Relaxed surfaces of TbBi (Pm-3m)

Miller indices refer to the conventional cell with roughly a = 3.8 Å. A slab's termination, or an adsorbate's site, needn't be the most stable one. Unless it was free, the lattice is the bulk crystal's, which may come from another functional.

A (110) slab (6 Bi and 6 Tb atoms, net moment 0.6 μB), relaxed in r2SCAN+rVV10 with the first 4 atoms held:
12
Lattice="3.8587 0 0 0 5.457 0 0 0 29.0224" pbc="T T F"
Tb 0 0 13.147
Bi 1.929 2.728 13.147
Bi 1.929 0 15.875
Tb 0 2.728 15.875
Bi 1.929 2.728 7.555
Tb 0 0 7.893
Bi 1.929 0 10.446
Tb 0 2.728 10.457
Tb 0 0 18.565
Bi 1.929 2.728 18.577
Tb 0 2.728 21.129
Bi 1.929 0 21.467

A (321) slab (20 Bi and 20 Tb atoms, net moment 1.1 μB), relaxed in r2SCAN+rVV10 with the first 12 atoms held:
40
Lattice="6.6834 0 0 -2.2278 16.6713 0 0 0 25.6927" pbc="T T F"
Tb 2.228 4.763 11.815
Bi 5.569 4.763 11.815
Bi 1.114 13.099 11.815
Tb 4.456 13.099 11.815
Tb 0 1.786 12.846
Bi 3.342 1.786 12.846
Bi -1.114 10.122 12.846
Tb 2.228 10.122 12.846
Tb 0 7.145 13.878
Bi 3.342 7.145 13.878
Bi -1.114 15.48 13.878
Tb 2.228 15.48 13.878
Bi 2.204 16.588 7.95
Tb -1.19 16.516 8.115
Bi 3.792 5.472 8.499
Bi -0.635 13.535 8.533
Tb 0.39 5.428 8.834
Tb 2.669 13.573 8.838
Bi 1.092 2.527 9.644
Bi 3.373 10.645 9.626
Tb 4.384 2.552 9.685
Tb -0.013 10.783 9.902
Bi 0.793 7.798 10.703
Tb 4.097 7.753 10.67
Tb 0.514 15.983 10.919
Bi 3.859 16.029 10.936
Bi 2.824 12.55 14.756
Tb -0.514 12.597 14.773
Bi 1.435 4.111 14.99
Tb 4.814 4.155 15.023
Tb 2.241 1.125 15.791
Bi 1.135 9.382 16.049
Tb 4.527 9.356 16.007
Bi 5.538 1.263 16.067
Tb 1.837 6.48 16.859
Tb 4.014 15.007 16.855
Bi 5.119 6.436 17.193
Bi 0.635 15.044 17.16
Tb 1.19 12.063 17.578
Bi 4.479 11.991 17.743

A (211) slab (7 Bi and 7 Tb atoms, net moment 1.4 μB), relaxed in r2SCAN+rVV10 with the first 6 atoms held:
14
Lattice="5.457 0 0 0 6.6834 0 0 0 24.8317" pbc="T T F"
Tb 0 2.228 10.841
Bi 0 5.569 10.841
Tb 2.728 0 12.416
Bi 2.728 3.342 12.416
Bi 0 1.114 13.991
Tb 0 4.456 13.991
Bi 0 3.886 7.603
Tb 0 0.478 7.923
Bi 2.728 0.989 9.246
Tb 2.728 4.27 9.216
Tb 2.728 2.414 15.616
Bi 2.728 5.694 15.585
Tb 0 6.206 16.909
Bi 0 2.798 17.229

A (100) slab (8 Bi and 8 Tb atoms, net moment 0.7 μB), relaxed in r2SCAN+rVV10 with the first 6 atoms held:
16
Lattice="5.457 0 0 0 5.457 0 0 0 30.8146" pbc="T T F"
Tb 0 0 13.478
Tb 2.728 2.728 13.478
Bi 2.728 0 15.407
Bi 0 2.728 15.407
Tb 0 0 17.337
Tb 2.728 2.728 17.337
Bi 2.728 0 8.147
Tb 0 0 9.73
Tb 2.728 2.728 9.73
Bi 0 2.728 11.298
Bi 2.728 0 11.822
Bi 0 2.728 18.993
Bi 2.728 0 19.517
Tb 0 0 21.085
Tb 2.728 2.728 21.085
Bi 0 2.728 22.667

A (210) slab (14 Bi and 14 Tb atoms, net moment 3.9 μB), relaxed in r2SCAN+rVV10 with the first 10 atoms held:
28
Lattice="7.7173 0 0 0 8.6282 0 0 0 27.4595" pbc="T T F"
Tb 0 3.451 12.004
Tb 3.859 3.451 12.004
Bi 1.929 6.04 12.867
Bi 5.788 6.04 12.867
Tb 0 0 13.73
Tb 3.859 0 13.73
Bi 1.929 2.588 14.593
Bi 5.788 2.588 14.593
Tb 0 5.177 15.455
Tb 3.859 5.177 15.455
Bi 1.929 8.464 8.351
Tb 3.886 2.188 8.889
Tb 7.69 2.188 8.889
Bi 1.929 4.507 9.247
Bi 5.788 4.6 9.278
Tb 0.049 6.78 10.336
Tb 3.81 6.78 10.336
Bi 5.788 0.684 10.927
Bi 1.929 1.023 11.355
Bi 5.788 7.606 16.105
Bi 1.929 7.944 16.533
Tb 3.908 1.848 17.124
Tb 7.668 1.848 17.124
Bi 1.929 4.028 18.182
Bi 5.788 4.121 18.213
Tb 0.027 6.44 18.57
Tb 3.831 6.44 18.57
Bi 5.788 0.164 19.109

A (111) slab (14 Bi and 14 Tb atoms, net moment 1.6 μB), relaxed in r2SCAN+rVV10 with the first 14 atoms held:
28
Lattice="5.457 0 0 0 9.4517 0 0 0 30.9746" pbc="T T F"
Tb 0 3.151 12.146
Tb 2.728 7.876 12.146
Bi 2.728 1.575 13.259
Bi 0 6.301 13.259
Tb 0 0 14.373
Tb 2.728 4.726 14.373
Bi 0 3.151 15.487
Bi 2.728 7.876 15.487
Tb 2.728 1.575 16.601
Tb 0 6.301 16.601
Bi 0 0 17.715
Bi 2.728 4.726 17.715
Tb 0 3.151 18.829
Tb 2.728 7.876 18.829
Tb 0 0.004 8.329
Bi 0 3.039 8.632
Bi 2.728 8.031 8.586
Tb 0 5.976 9.793
Tb 2.728 1.896 10.014
Bi 2.728 4.87 11.1
Bi 0 9.33 11.273
Bi 0 6.423 19.702
Bi 2.728 1.431 19.874
Tb 2.728 4.405 20.96
Tb 0 0.325 21.182
Bi 0 3.262 22.342
Bi 2.728 7.722 22.389
Tb 0 6.297 22.645
